Relaxed point defects in MgHg2Cd2Te5 (I-4m2)

Each is one defect in a periodic cell, named by the atoms that it adds and removes. Nearby atoms may have rearranged, and its site needn't be the most stable one. Unless it was free, the lattice is the bulk crystal's, which may come from another functional.

Hg in place of one Te atom (Cd10Hg11Mg5Te24, charge -4), loosely relaxed in r2SCAN+rVV10:
50
Lattice="9.2116 4.6058 0 4.6058 -9.2116 0 2.3029 2.3029 -16.217" pbc="T T T"
Mg 11.445 -2.337 -16.21
Te 11.436 4.611 -14.772
Te 11.349 -4.661 -14.683
Te 6.95 -0.017 -14.706
Te 11.521 -0.002 -14.706
Te 6.894 -4.606 -14.621
Cd 4.552 0.017 -13.161
Cd 9.1 4.52 -13.142
Cd 9.247 -0.099 -12.999
Cd 13.776 -0.046 -12.924
Cd 9.145 -4.574 -12.825
Te 13.783 -2.462 -11.5
Te 4.667 -2.227 -11.549
Te 4.557 2.216 -11.416
Te 9.287 2.268 -11.447
Te 9.065 -2.254 -11.26
Hg 6.924 2.609 -9.91
Hg 11.515 -2.27 -9.77
Hg 11.678 2.005 -9.827
Hg 6.372 -4.561 -9.385
Hg 6.905 -7.14 -9.247
Hg 6.774 -1.998 -8.837
Te 11.431 -4.532 -8.037
Te 2.481 -0.355 -7.984
Te 11.842 -0.082 -7.986
Te 7.016 0.545 -7.854
Hg 8.465 -4.349 -7.292
Hg 9.204 4.59 -6.615
Hg 5.668 -4.879 -6.532
Hg 9.491 -0.103 -6.474
Hg 4.69 0.161 -6.159
Te 4.588 -2.344 -4.862
Te 9.205 -2.398 -4.824
Te 9.231 2.284 -4.791
Te 4.57 2.617 -4.841
Te 13.746 -2.473 -4.694
Cd 6.916 -6.952 -3.253
Cd 6.885 -2.247 -3.283
Cd 6.855 2.284 -3.28
Cd 11.429 -2.352 -3.161
Cd 2.336 -2.237 -3.225
Te 6.879 -4.595 -1.582
Te 11.534 0.018 -1.555
Te 11.456 -4.668 -1.49
Te 2.28 0.008 -1.502
Te 6.89 0.015 -1.547
Mg 9.221 -0.012 -0.051
Mg 4.614 -4.64 -0.004
Mg 13.774 -4.558 -0.007
Mg 4.592 -0.03 -0.018

Hg in place of one Te atom (Cd10Hg11Mg5Te24, charge +1, atomic moments summing to 0.5 μB), relaxed in r2SCAN+rVV10:
50
Lattice="9.2116 4.6058 0 4.6058 -9.2116 0 2.3029 2.3029 -16.217" pbc="T T T"
Mg 6.926 2.318 -16.208
Mg 11.531 2.302 -16.21
Te 6.911 -4.593 -14.68
Te 6.906 0.014 -14.663
Te 11.515 -0.007 -14.66
Te 11.505 4.626 -14.678
Te 11.534 -4.588 -14.65
Cd 9.208 -4.504 -13.058
Cd 13.823 0.041 -13.059
Cd 4.596 0.058 -13.056
Cd 9.21 0.004 -13.033
Cd 9.23 4.663 -13.019
Te 4.569 -2.254 -11.452
Te 9.145 -2.269 -11.366
Te 13.866 -2.236 -11.359
Te 9.209 2.332 -11.426
Te 4.659 2.381 -11.42
Hg 7.004 -7.248 -9.894
Hg 11.494 -2.311 -9.858
Hg 6.958 2.302 -9.753
Hg 11.51 2.359 -9.819
Hg 6.774 -2.394 -9.684
Te 11.468 -4.577 -8.161
Te 11.505 0.015 -8.21
Hg 7.067 -4.716 -8.114
Te 6.934 0.001 -8.146
Te 2.292 -0.047 -8.019
Hg 4.679 0.024 -6.512
Hg 9.221 0.044 -6.506
Hg 9.107 4.558 -6.487
Hg 9.356 -4.75 -6.326
Hg 4.193 -4.566 -6.222
Te 4.648 -6.938 -4.863
Te 9.202 -2.31 -4.914
Te 4.669 -2.253 -4.81
Te 9.232 2.297 -4.82
Te 4.607 2.207 -4.736
Cd 11.507 -2.31 -3.256
Cd 2.328 -2.295 -3.187
Cd 6.989 -2.328 -3.172
Cd 6.952 2.281 -3.155
Cd 6.89 -6.9 -3.137
Te 11.52 -4.589 -1.593
Te 11.506 -0.016 -1.597
Te 6.91 -4.603 -1.533
Te 2.313 -0.008 -1.547
Te 6.927 -0.025 -1.548
Mg 4.58 -4.588 -0.011
Mg 9.234 -4.603 -0.008
Mg 13.813 -4.592 -0.019

Hg in place of one Te atom (Cd10Hg11Mg5Te24, charge -3, atomic moments summing to 0.6 μB), loosely relaxed in r2SCAN+rVV10:
50
Lattice="9.2116 4.6058 0 4.6058 -9.2116 0 2.3029 2.3029 -16.217" pbc="T T T"
Mg 16.074 -2.272 -16.207
Te 11.414 -4.629 -14.685
Te 6.961 -0.033 -14.73
Te 11.545 -0.024 -14.665
Te 11.451 4.594 -14.741
Te 6.898 -4.599 -14.634
Cd 4.594 -0.067 -13.159
Cd 9.139 4.541 -13.074
Cd 9.241 -0.082 -13.003
Cd 9.178 -4.565 -12.882
Cd 13.811 -0.065 -12.902
Te 4.722 -2.27 -11.465
Te 4.541 2.194 -11.502
Te 13.789 -2.449 -11.41
Te 9.239 2.263 -11.403
Te 9.041 -2.26 -11.291
Hg 11.654 2.016 -9.855
Hg 6.825 2.591 -9.922
Hg 11.437 -2.235 -9.807
Hg 6.916 -7.164 -9.354
Hg 6.78 -4.543 -9.313
Hg 6.737 -1.959 -8.832
Te 11.204 -4.509 -8.069
Te 2.294 -0.335 -8.013
Te 11.939 -0.081 -8.017
Te 6.976 0.57 -7.846
Hg 8.451 -4.576 -6.778
Hg 9.533 0.01 -6.573
Hg 9.008 4.613 -6.611
Hg 5.667 -4.706 -6.506
Hg 4.567 0.087 -6.291
Te 4.589 -2.352 -4.855
Te 9.208 -2.282 -4.887
Te 4.567 -6.958 -4.838
Te 9.229 2.322 -4.824
Te 4.587 2.434 -4.756
Cd 11.473 -2.322 -3.25
Cd 6.902 -2.236 -3.29
Cd 6.862 -6.98 -3.232
Cd 2.32 -2.265 -3.225
Cd 6.918 2.253 -3.226
Te 6.901 -4.597 -1.628
Te 11.49 -4.622 -1.559
Te 11.526 -0.002 -1.575
Te 2.274 -0.016 -1.506
Te 6.915 -0.017 -1.522
Mg 4.63 -4.644 -0.04
Mg 9.173 -4.623 -0.024
Mg 4.595 -0.014 -0.008
Mg 9.238 -0.036 -0.015

Cd in place of one Te atom (Cd11Hg10Mg5Te24, charge +2), relaxed in r2SCAN+rVV10:
50
Lattice="9.2116 4.6058 0 4.6058 -9.2116 0 2.3029 2.3029 -16.217" pbc="T T T"
Te 6.887 -4.613 -14.697
Te 11.507 -4.598 -14.68
Te 11.494 -0.004 -14.665
Te 11.49 4.614 -14.656
Te 6.904 0.01 -14.638
Cd 9.187 -4.588 -13.114
Cd 4.585 0.043 -13.062
Cd 13.812 -0.01 -13.087
Cd 9.181 4.601 -13.054
Cd 9.212 -0.026 -13.027
Te 9.233 -2.354 -11.387
Te 4.516 -2.302 -11.44
Te 13.736 -2.28 -11.401
Te 9.193 2.3 -11.414
Te 4.618 2.353 -11.404
Hg 6.889 -7.155 -9.975
Hg 6.859 -2.116 -9.996
Hg 6.921 2.149 -9.796
Hg 11.453 2.429 -9.771
Hg 11.49 -2.286 -9.683
Cd 6.544 -4.615 -8.36
Te 11.437 -4.681 -8.21
Te 11.497 0.068 -8.167
Te 6.939 -0.085 -8.089
Te 2.237 0.058 -8.055
Hg 4.606 -0.004 -6.546
Hg 9.064 4.554 -6.494
Hg 9.253 0.074 -6.449
Hg 4.344 -4.598 -6.283
Hg 9.6 -4.619 -6.149
Te 4.617 -6.952 -4.865
Te 4.643 -2.255 -4.849
Te 9.17 -2.243 -4.848
Te 4.539 2.235 -4.825
Te 9.196 2.323 -4.811
Cd 2.317 -2.303 -3.197
Cd 11.507 -2.282 -3.207
Cd 6.877 2.286 -3.186
Cd 6.867 -6.899 -3.134
Cd 6.904 -2.313 -3.14
Te 11.502 -4.597 -1.609
Te 2.304 -0.016 -1.566
Te 6.907 0.002 -1.561
Te 11.5 0.005 -1.582
Te 6.888 -4.605 -1.543
Mg 4.575 -4.587 -0.001
Mg 9.218 -4.596 -0.02
Mg 4.606 -0.005 -0.005
Mg 9.207 0.005 0
Mg 9.195 4.59 -0.034

Cd in place of one Te atom (Cd11Hg10Mg5Te24, charge +4), relaxed in r2SCAN+rVV10:
50
Lattice="9.2116 4.6058 0 4.6058 -9.2116 0 2.3029 2.3029 -16.217" pbc="T T T"
Te 11.586 -4.556 -14.756
Te 11.616 0.034 -14.764
Te 6.858 0.076 -14.769
Te 6.856 -4.533 -14.726
Te 11.514 4.675 -14.718
Cd 9.235 -5.049 -13.49
Cd 9.24 0.469 -13.5
Cd 4.59 -0.026 -13.172
Cd 13.826 0.067 -13.054
Cd 9.242 4.618 -13.109
Te 13.584 -2.277 -11.523
Te 4.748 -2.235 -11.467
Te 9.31 2.334 -11.471
Te 4.471 2.327 -11.392
Hg 7.01 2.036 -10.026
Hg 11.651 2.376 -9.92
Hg 6.456 -6.934 -9.745
Hg 6.417 -2.325 -9.273
Cd 9.207 -5.051 -9.248
Hg 11.978 -2.397 -9.246
Te 2.315 0 -8.218
Te 11.487 0.104 -8.243
Te 6.946 0.072 -8.08
Te 11.664 -4.809 -8.011
Te 6.815 -4.696 -7.932
Hg 4.565 0.065 -6.552
Hg 9.297 0.097 -6.501
Hg 4.146 -4.479 -6.179
Hg 9.656 4.597 -6.168
Hg 9.396 -4.542 -6.025
Te 4.572 -6.855 -4.847
Te 4.6 -2.145 -4.839
Te 9.225 -2.126 -4.831
Te 4.572 2.241 -4.816
Te 9.21 2.286 -4.791
Cd 6.863 -6.832 -3.2
Cd 11.506 -2.283 -3.166
Cd 2.315 -2.24 -3.168
Cd 6.911 -2.245 -3.216
Cd 6.876 2.313 -3.196
Te 11.501 -4.594 -1.624
Te 6.923 -4.537 -1.631
Te 6.956 0.029 -1.589
Te 11.565 0.047 -1.619
Te 2.265 0.076 -1.607
Mg 4.607 0.072 -0.16
Mg 9.204 -4.559 -0.109
Mg 4.645 -4.549 -0.099
Mg 13.781 -4.544 -0.086
Mg 9.276 0.072 -0.086

Cd in place of one Te atom (Cd11Hg10Mg5Te24, charge -2), loosely relaxed in r2SCAN+rVV10:
50
Lattice="9.2116 4.6058 0 4.6058 -9.2116 0 2.3029 2.3029 -16.217" pbc="T T T"
Mg 11.421 -2.332 -16.177
Te 6.855 -4.576 -14.704
Te 6.82 -0.003 -14.705
Te 11.563 0.015 -14.688
Te 11.428 4.647 -14.709
Te 11.529 -4.613 -14.607
Cd 9.19 0.122 -13.154
Cd 9.16 -4.541 -13.031
Cd 4.513 0.069 -13.017
Cd 13.811 -0.018 -12.917
Cd 9.211 4.859 -12.897
Te 9.266 -2.15 -11.537
Te 9.269 2.39 -11.478
Te 4.698 -2.228 -11.421
Te 4.45 2.39 -11.423
Te 14.18 -2.175 -11.166
Hg 11.649 -1.956 -10.043
Hg 6.9 2.66 -9.993
Hg 11.626 2.252 -9.796
Hg 7.161 -2.186 -9.535
Hg 8.174 -6.703 -8.503
Te 11.587 -4.333 -8.24
Te 2.176 -0.01 -8.161
Te 6.521 0.373 -8.245
Cd 6.748 -4.313 -8.123
Te 11.441 0.04 -8.051
Hg 8.903 -0.043 -6.908
Hg 4.818 -5.357 -6.691
Hg 9.333 -4.893 -6.639
Hg 9.137 4.398 -6.469
Hg 4.373 -0.232 -6.354
Te 8.99 -2.431 -5.132
Te 4.503 -2.615 -4.941
Te 9.128 2.093 -4.861
Te 4.53 2.175 -4.726
Te 13.61 -2.622 -4.619
Cd 6.782 -2.352 -3.342
Cd 11.144 -2.396 -3.288
Cd 2.267 -2.299 -3.291
Cd 6.786 -6.943 -3.168
Cd 6.884 2.247 -3.173
Te 11.415 -0.05 -1.664
Te 6.842 -4.6 -1.568
Te 6.882 -0.104 -1.576
Te 11.393 -4.642 -1.547
Te 2.27 -0.052 -1.541
Mg 4.5 -4.609 -0.071
Mg 13.743 -4.569 -0.041
Mg 4.587 0.009 0
Mg 9.183 0.016 -0.016

Cd in place of one Te atom (Cd11Hg10Mg5Te24, charge -4), relaxed in r2SCAN+rVV10:
50
Lattice="9.2116 4.6058 0 4.6058 -9.2116 0 2.3029 2.3029 -16.217" pbc="T T T"
Te 11.515 -0.022 -14.762
Te 6.952 -4.607 -14.693
Te 11.518 -4.615 -14.677
Te 6.928 0.015 -14.703
Te 11.54 4.617 -14.718
Cd 13.793 -0.049 -13.053
Cd 9.253 -0.011 -13.014
Cd 4.622 0.068 -12.97
Cd 9.238 4.61 -13.006
Cd 9.248 -4.619 -12.907
Te 4.746 -2.328 -11.526
Te 9.083 -2.257 -11.391
Te 14.004 -2.316 -11.432
Te 9.225 2.299 -11.397
Te 4.43 2.299 -11.314
Hg 11.565 -2.495 -10.029
Hg 11.671 2.098 -9.812
Hg 6.802 2.41 -9.734
Hg 8.278 -4.328 -8.998
Hg 5.698 -2.84 -8.564
Hg 6.072 -6.322 -8.535
Te 2.507 -0.088 -8.325
Te 6.985 -0.017 -8.263
Te 11.493 -0.191 -8.158
Te 11.365 -4.54 -8.046
Hg 9.309 4.575 -6.941
Cd 4.691 -4.637 -6.567
Hg 4.718 0.016 -6.542
Hg 9.172 0.071 -6.525
Hg 7.519 -4.517 -6.106
Te 4.601 -7.017 -4.9
Te 9.294 -2.263 -4.883
Te 4.699 2.359 -4.94
Te 9.251 2.412 -4.906
Te 4.57 -2.286 -4.784
Cd 6.982 -6.958 -3.389
Cd 6.983 -2.274 -3.307
Cd 11.545 -2.293 -3.258
Cd 6.937 2.254 -3.307
Cd 2.274 -2.268 -3.217
Te 6.922 -4.638 -1.655
Te 11.515 -4.634 -1.604
Te 2.299 0.038 -1.565
Te 6.931 -0.002 -1.567
Te 11.562 0.014 -1.564
Mg 9.202 -4.648 -0.065
Mg 4.663 -4.606 -0.021
Mg 13.802 -4.587 -0.031
Mg 4.615 0.009 -0.026
Mg 9.248 0.01 -0.035

Cd in place of one Te atom (Cd11Hg10Mg5Te24, charge +1, atomic moments summing to 0.6 μB), loosely relaxed in r2SCAN+rVV10:
50
Lattice="9.2116 4.6058 0 4.6058 -9.2116 0 2.3029 2.3029 -16.217" pbc="T T T"
Mg 11.505 2.261 -16.211
Te 6.877 -4.618 -14.691
Te 11.505 -4.603 -14.677
Te 6.893 -0.016 -14.677
Te 11.483 4.582 -14.694
Te 11.487 -0.037 -14.641
Cd 9.188 -4.678 -13.083
Cd 4.574 -0.08 -13.077
Cd 9.175 -0.091 -13.017
Cd 13.808 -0.148 -13.037
Cd 9.189 4.565 -13.042
Te 4.578 2.222 -11.467
Te 4.531 -2.402 -11.424
Te 9.146 -2.408 -11.363
Te 9.2 2.245 -11.423
Te 13.9 -2.384 -11.35
Hg 11.543 -2.285 -9.876
Hg 6.804 -1.972 -9.9
Hg 6.86 2.273 -9.872
Hg 11.449 2.3 -9.735
Hg 7.067 -6.594 -9.576
Te 11.475 -4.625 -8.216
Te 2.258 0.044 -8.211
Cd 6.685 -4.338 -8.112
Te 11.548 -0.034 -8.148
Te 6.902 0.065 -8.048
Hg 4.497 -0.078 -6.573
Hg 9.21 4.547 -6.559
Hg 9.287 0.056 -6.504
Hg 4.522 -4.447 -6.336
Hg 9.587 -4.659 -6.217
Te 4.581 -6.914 -4.942
Te 9.131 -2.276 -4.88
Te 4.514 2.22 -4.848
Te 9.163 2.319 -4.842
Te 4.556 -2.189 -4.722
Cd 11.496 -2.3 -3.273
Cd 6.804 -6.897 -3.204
Cd 6.848 2.272 -3.211
Cd 2.213 -2.293 -3.143
Cd 6.892 -2.317 -3.145
Te 6.889 -4.624 -1.56
Te 11.496 -4.6 -1.63
Te 2.279 0.022 -1.558
Te 6.901 0 -1.556
Te 11.483 -0.032 -1.595
Mg 4.569 -4.612 -0.023
Mg 9.216 -4.612 -0.027
Mg 4.589 -0.004 -0.004
Mg 9.176 4.59 -0.027

Cd in place of one Te atom (Cd11Hg10Mg5Te24, charge +3, atomic moments summing to 0.5 μB), relaxed in r2SCAN+rVV10:
50
Lattice="9.2116 4.6058 0 4.6058 -9.2116 0 2.3029 2.3029 -16.217" pbc="T T T"
Te 6.849 -4.568 -14.7
Te 11.576 -4.576 -14.717
Te 6.828 0.044 -14.716
Te 11.584 0.013 -14.722
Te 11.525 4.641 -14.653
Cd 9.209 0.527 -13.458
Cd 9.221 -5.02 -13.406
Cd 4.585 0.106 -13.027
Cd 13.811 0.06 -13.013
Cd 9.233 4.601 -13.037
Te 13.704 -2.28 -11.453
Te 4.7 -2.229 -11.439
Te 9.269 2.325 -11.376
Te 4.521 2.4 -11.267
Cd 9.21 -3.966 -9.929
Hg 6.97 2.218 -9.818
Hg 11.634 2.294 -9.811
Hg 6.652 -6.963 -9.694
Hg 11.774 -2.362 -9.465
Hg 6.646 -2.31 -9.476
Te 2.318 -0.049 -8.151
Te 6.969 0.029 -8.083
Te 11.485 0.034 -8.149
Te 6.899 -4.693 -8.008
Te 11.531 -4.747 -8.024
Hg 4.606 -0.003 -6.506
Hg 9.257 0.003 -6.412
Hg 9.393 4.564 -6.351
Hg 4.439 -4.556 -6.341
Hg 9.232 -4.643 -6.26
Te 4.597 -6.911 -4.867
Te 9.224 -2.281 -4.831
Te 4.616 -2.246 -4.834
Te 4.6 2.225 -4.811
Te 9.202 2.279 -4.808
Cd 6.882 -6.905 -3.216
Cd 2.314 -2.273 -3.197
Cd 6.923 -2.272 -3.207
Cd 11.525 -2.307 -3.201
Cd 6.895 2.291 -3.178
Te 6.902 -4.592 -1.625
Te 11.5 -4.606 -1.596
Te 2.265 0.025 -1.584
Te 6.952 0 -1.556
Te 11.549 0.015 -1.617
Mg 4.629 -4.573 -0.073
Mg 9.184 -4.581 -0.091
Mg 4.598 0.034 -0.113
Mg 13.781 -4.597 -0.045
Mg 9.281 0.05 -0.047

Cd in place of one Te atom (Cd11Hg10Mg5Te24, charge -1, atomic moments summing to 0.6 μB), relaxed in r2SCAN+rVV10:
50
Lattice="9.2116 4.6058 0 4.6058 -9.2116 0 2.3029 2.3029 -16.217" pbc="T T T"
Mg 11.458 -2.327 -16.215
Mg 11.485 2.274 -16.209
Te 6.859 -4.591 -14.692
Te 6.84 -0.009 -14.707
Te 11.528 -0.029 -14.654
Te 11.438 4.626 -14.721
Te 11.527 -4.605 -14.631
Cd 9.169 0.019 -13.089
Cd 4.523 0.067 -13.058
Cd 9.172 -4.581 -13.044
Cd 13.811 -0.107 -12.944
Cd 9.214 4.803 -12.929
Te 4.6 -2.267 -11.489
Te 9.26 2.345 -11.488
Te 9.192 -2.257 -11.439
Te 4.487 2.347 -11.406
Te 14.172 -2.24 -11.171
Hg 11.647 -2.138 -10.049
Hg 6.92 2.548 -9.971
Hg 11.568 2.293 -9.783
Hg 6.874 -2.106 -9.72
Hg 8.066 -6.615 -8.616
Te 11.572 -4.432 -8.227
Te 2.223 0.009 -8.17
Te 11.39 -0.01 -8.163
Te 6.677 0.275 -8.171
Cd 6.748 -4.196 -8.048
Hg 9.008 -0.076 -6.667
Hg 9.302 -4.96 -6.641
Hg 4.56 -4.758 -6.59
Hg 9.171 4.467 -6.493
Hg 4.426 -0.17 -6.416
Te 9.046 -2.493 -5.097
Te 9.154 2.17 -4.857
Te 4.511 -2.44 -4.798
Te 13.722 -2.411 -4.84
Te 4.556 2.166 -4.726
Cd 11.318 -2.393 -3.367
Cd 6.875 -2.379 -3.277
Cd 6.793 -6.94 -3.198
Cd 2.215 -2.325 -3.191
Cd 6.901 2.233 -3.164
Te 11.415 -0.099 -1.652
Te 6.847 -4.635 -1.558
Te 11.432 -4.621 -1.603
Te 6.894 -0.103 -1.57
Te 2.257 -0.025 -1.545
Mg 4.499 -4.619 -0.061
Mg 13.743 -4.578 -0.04
Mg 4.586 0.007 -0.008

Cd in place of one Te atom (Cd11Hg10Mg5Te24, charge -3, atomic moments summing to 0.6 μB), relaxed in r2SCAN+rVV10:
50
Lattice="9.2116 4.6058 0 4.6058 -9.2116 0 2.3029 2.3029 -16.217" pbc="T T T"
Te 6.951 -4.592 -14.673
Te 6.942 0.005 -14.734
Te 11.556 -0.014 -14.703
Te 11.528 4.629 -14.709
Te 11.571 -4.585 -14.64
Cd 9.246 0.022 -13.038
Cd 13.836 -0.011 -12.982
Cd 4.645 0.078 -13.032
Cd 9.271 -4.592 -12.931
Cd 9.286 4.684 -12.938
Te 4.774 -2.262 -11.485
Te 9.117 -2.228 -11.388
Te 4.455 2.296 -11.359
Te 9.205 2.327 -11.397
Te 14.064 -2.251 -11.288
Hg 11.575 -2.435 -9.99
Hg 11.651 2.146 -9.899
Hg 6.801 2.435 -9.748
Hg 8.304 -4.356 -9.209
Hg 6.412 -6.45 -8.559
Hg 5.789 -2.85 -8.591
Te 6.94 -0.005 -8.282
Te 2.398 -0.11 -8.193
Te 11.534 -0.11 -8.16
Te 11.305 -4.518 -8.059
Hg 9.184 4.544 -6.767
Cd 4.73 -4.589 -6.602
Hg 9.157 0.014 -6.572
Hg 4.729 0.044 -6.522
Hg 7.555 -4.721 -6.229
Te 9.176 -2.392 -5.009
Te 4.563 -6.966 -4.916
Te 4.657 2.336 -4.871
Te 9.221 2.324 -4.885
Te 4.568 -2.291 -4.807
Cd 6.915 -6.965 -3.331
Cd 6.955 -2.277 -3.297
Cd 11.44 -2.339 -3.345
Cd 6.927 2.267 -3.257
Cd 2.276 -2.285 -3.214
Te 6.913 -4.63 -1.639
Te 11.504 -4.61 -1.605
Te 2.294 0.018 -1.552
Te 6.93 -0.016 -1.563
Te 11.513 -0.037 -1.616
Mg 4.618 -4.623 -0.056
Mg 9.198 -4.627 -0.042
Mg 13.792 -4.571 -0.021
Mg 4.623 0.036 -0.01
Mg 9.24 0.003 -0.016

One interstitial Mg atom (Cd20Hg20Mg11Te50, charge +2), relaxed in r2SCAN+rVV10:
101
Lattice="13.8174 -4.6058 0 -4.6058 -13.8174 0 2.3029 2.3029 -16.217" pbc="T T T"
Mg 2.316 -11.498 -16.211
Mg 6.904 -11.512 -16.215
Mg 11.513 -11.502 -16.201
Mg 2.302 -6.89 -16.209
Te 6.9 -13.826 -14.654
Te 2.3 -9.194 -14.658
Te 6.902 -9.211 -14.659
Te 6.897 -4.601 -14.673
Te 11.485 -4.604 -14.692
Te 2.324 0.002 -14.689
Te 6.917 0.003 -14.675
Te 11.524 -13.82 -14.649
Te 11.502 -9.189 -14.646
Te 2.305 -4.579 -14.646
Cd 9.21 -13.737 -13.071
Cd -0.005 -4.684 -13.069
Cd 13.811 -4.606 -13.134
Cd 4.594 -13.799 -13.024
Cd 0.012 -9.174 -13.018
Cd 4.602 -9.209 -13.029
Cd 9.192 -9.246 -13.021
Cd 4.615 -4.618 -13.023
Cd 9.194 -4.615 -13.047
Cd 4.619 0.012 -13.05
Te 0.04 -11.505 -11.426
Te 4.6 -11.509 -11.399
Te 9.203 -11.523 -11.366
Te 0.011 -6.898 -11.363
Te 4.606 -6.91 -11.399
Te 9.166 -6.917 -11.425
Te 4.636 -2.292 -11.427
Te 9.179 -2.308 -11.427
Te 9.215 -16.151 -11.349
Te 13.809 -6.876 -11.347
Hg 2.314 -11.459 -9.755
Hg 6.875 -11.496 -9.754
Hg 11.515 -11.514 -9.756
Hg 6.891 -6.971 -9.757
Hg 2.335 -6.925 -9.751
Hg 6.906 -2.304 -9.761
Hg -2.144 -11.444 -9.704
Hg 11.348 -6.977 -9.703
Hg 2.447 -2.384 -9.713
Hg 11.365 -2.218 -9.707
Mg 13.817 -4.606 -9.624
Te 2.309 -13.807 -8.161
Te 6.905 -4.621 -8.167
Te 6.917 -13.779 -8.088
Te 11.508 -13.79 -8.085
Te 2.32 -9.202 -8.099
Te 6.888 -9.225 -8.096
Te 11.522 -9.239 -8.087
Te 2.297 -4.638 -8.089
Te 11.472 -4.6 -8.054
Te 2.347 -0.004 -8.055
Hg 4.585 -13.778 -6.506
Hg 0.023 -9.196 -6.491
Hg 9.192 -9.242 -6.494
Hg 4.631 -4.656 -6.51
Hg 9.212 -13.787 -6.44
Hg 4.604 -9.221 -6.432
Hg 0.001 -4.649 -6.443
Hg 13.82 -4.611 -6.291
Hg 0.329 -13.836 -6.214
Hg 8.875 -4.591 -6.21
Te 9.209 -16.08 -4.796
Te -0.017 -11.474 -4.808
Te 4.584 -11.527 -4.82
Te 9.201 -11.505 -4.811
Te 9.228 -6.957 -4.815
Te -0.003 -6.931 -4.812
Te 4.612 -6.911 -4.827
Te 0.004 -2.353 -4.798
Te 4.602 -2.377 -4.814
Te 9.217 -2.237 -4.809
Cd 6.909 -16.114 -3.165
Cd -2.311 -11.518 -3.16
Cd 2.291 -11.506 -3.178
Cd 6.888 -11.528 -3.198
Cd 11.507 -11.528 -3.189
Cd 2.311 -6.919 -3.201
Cd 6.911 -6.929 -3.197
Cd 11.521 -6.9 -3.168
Cd 2.304 -2.304 -3.169
Cd 6.906 -2.3 -3.183
Te -2.291 -13.821 -1.553
Te 2.302 -13.815 -1.561
Te 2.295 -9.206 -1.554
Te 6.894 -9.228 -1.568
Te 11.511 -9.221 -1.566
Te 2.31 -4.62 -1.568
Te 6.913 -4.617 -1.58
Te 11.517 -4.6 -1.554
Te 6.91 -13.812 -1.543
Te -2.308 -9.209 -1.541
Mg -4.598 -13.807 -0.01
Mg 4.6 -9.214 -0.004
Mg 9.201 -9.212 -0.028
Mg 0.003 -4.606 -0.026
Mg 4.614 -4.604 -0.015
Mg 9.202 -4.597 -0.019

One interstitial Cd atom (Cd21Hg20Mg10Te50, charge +2), relaxed in r2SCAN+rVV10:
101
Lattice="13.8174 -4.6058 0 -4.6058 -13.8174 0 2.3029 2.3029 -16.217" pbc="T T T"
Mg 11.511 -11.501 -16.213
Te 6.891 -13.82 -14.666
Te 11.522 -13.811 -14.655
Te 2.295 -9.185 -14.668
Te 6.906 -9.208 -14.666
Te 11.497 -9.189 -14.656
Te 2.311 -4.569 -14.656
Te 6.899 -4.591 -14.682
Te 11.504 -4.601 -14.689
Te 2.303 0.009 -14.686
Te 6.915 0.007 -14.692
Cd 9.202 -13.73 -13.077
Cd -0.004 -4.696 -13.093
Cd 9.205 -4.604 -13.072
Cd 13.81 -4.609 -13.088
Cd 4.611 0.008 -13.079
Cd 4.589 -13.797 -13.033
Cd 0.006 -9.171 -13.02
Cd 4.601 -9.199 -13.047
Cd 9.194 -9.236 -13.018
Cd 4.618 -4.604 -13.028
Te 9.215 -16.111 -11.369
Te 0.035 -11.513 -11.44
Te 4.587 -11.502 -11.411
Te 9.193 -11.51 -11.364
Te 0.019 -6.894 -11.362
Te 4.619 -6.9 -11.41
Te 9.181 -6.899 -11.439
Te 13.813 -6.9 -11.352
Te 4.637 -2.28 -11.436
Te 9.174 -2.306 -11.439
Hg 6.852 -11.506 -9.761
Hg 11.513 -11.509 -9.769
Hg 2.297 -11.442 -9.759
Hg 6.913 -6.986 -9.771
Hg 2.356 -6.901 -9.756
Hg 6.904 -2.303 -9.759
Hg -2.132 -11.436 -9.701
Hg 11.346 -6.971 -9.695
Hg 2.459 -2.359 -9.71
Hg 11.35 -2.225 -9.713
Cd 13.817 -4.589 -9.572
Te 2.301 -13.799 -8.169
Te 6.908 -4.627 -8.176
Te 6.929 -13.786 -8.092
Te 11.5 -13.782 -8.085
Te 2.337 -9.188 -8.103
Te 6.88 -9.229 -8.095
Te 11.53 -9.237 -8.088
Te 2.287 -4.621 -8.094
Te 11.422 -4.599 -8.026
Te 2.4 0.006 -8.024
Hg 4.583 -13.777 -6.537
Hg 0.027 -9.184 -6.515
Hg 9.195 -9.247 -6.519
Hg 4.629 -4.655 -6.537
Hg 9.21 -13.762 -6.422
Hg 4.607 -9.22 -6.401
Hg 0.004 -4.659 -6.435
Hg 13.819 -4.606 -6.285
Hg 0.371 -13.826 -6.173
Hg 8.824 -4.594 -6.169
Te 9.205 -16.07 -4.804
Te -0.018 -11.453 -4.809
Te 4.58 -11.539 -4.819
Te 9.198 -11.485 -4.797
Te 9.23 -6.969 -4.816
Te 0.002 -6.936 -4.806
Te 4.621 -6.895 -4.824
Te 0.009 -2.351 -4.809
Te 4.607 -2.383 -4.818
Te 9.205 -2.225 -4.814
Cd 6.898 -16.118 -3.18
Cd -2.316 -11.52 -3.168
Cd 2.284 -11.491 -3.177
Cd 6.876 -11.532 -3.188
Cd 11.51 -11.522 -3.181
Cd 2.322 -6.905 -3.197
Cd 6.921 -6.938 -3.195
Cd 11.529 -6.893 -3.18
Cd 2.312 -2.292 -3.184
Cd 6.903 -2.299 -3.179
Te -2.297 -13.817 -1.558
Te 2.292 -13.807 -1.567
Te 2.306 -9.195 -1.553
Te 6.899 -9.229 -1.562
Te 11.514 -9.21 -1.569
Te 2.31 -4.605 -1.572
Te 6.918 -4.619 -1.584
Te 11.514 -4.599 -1.563
Te 6.902 -13.821 -1.547
Te -2.305 -9.209 -1.547
Mg 9.213 -18.409 -0.009
Mg 0.007 -13.792 0
Mg 4.591 -13.811 -0.006
Mg 0.006 -9.183 0
Mg 4.607 -9.208 0
Mg 9.21 -9.205 -0.026
Mg 0.004 -4.591 -0.028
Mg 4.616 -4.598 -0.029
Mg 9.203 -4.598 -0.019
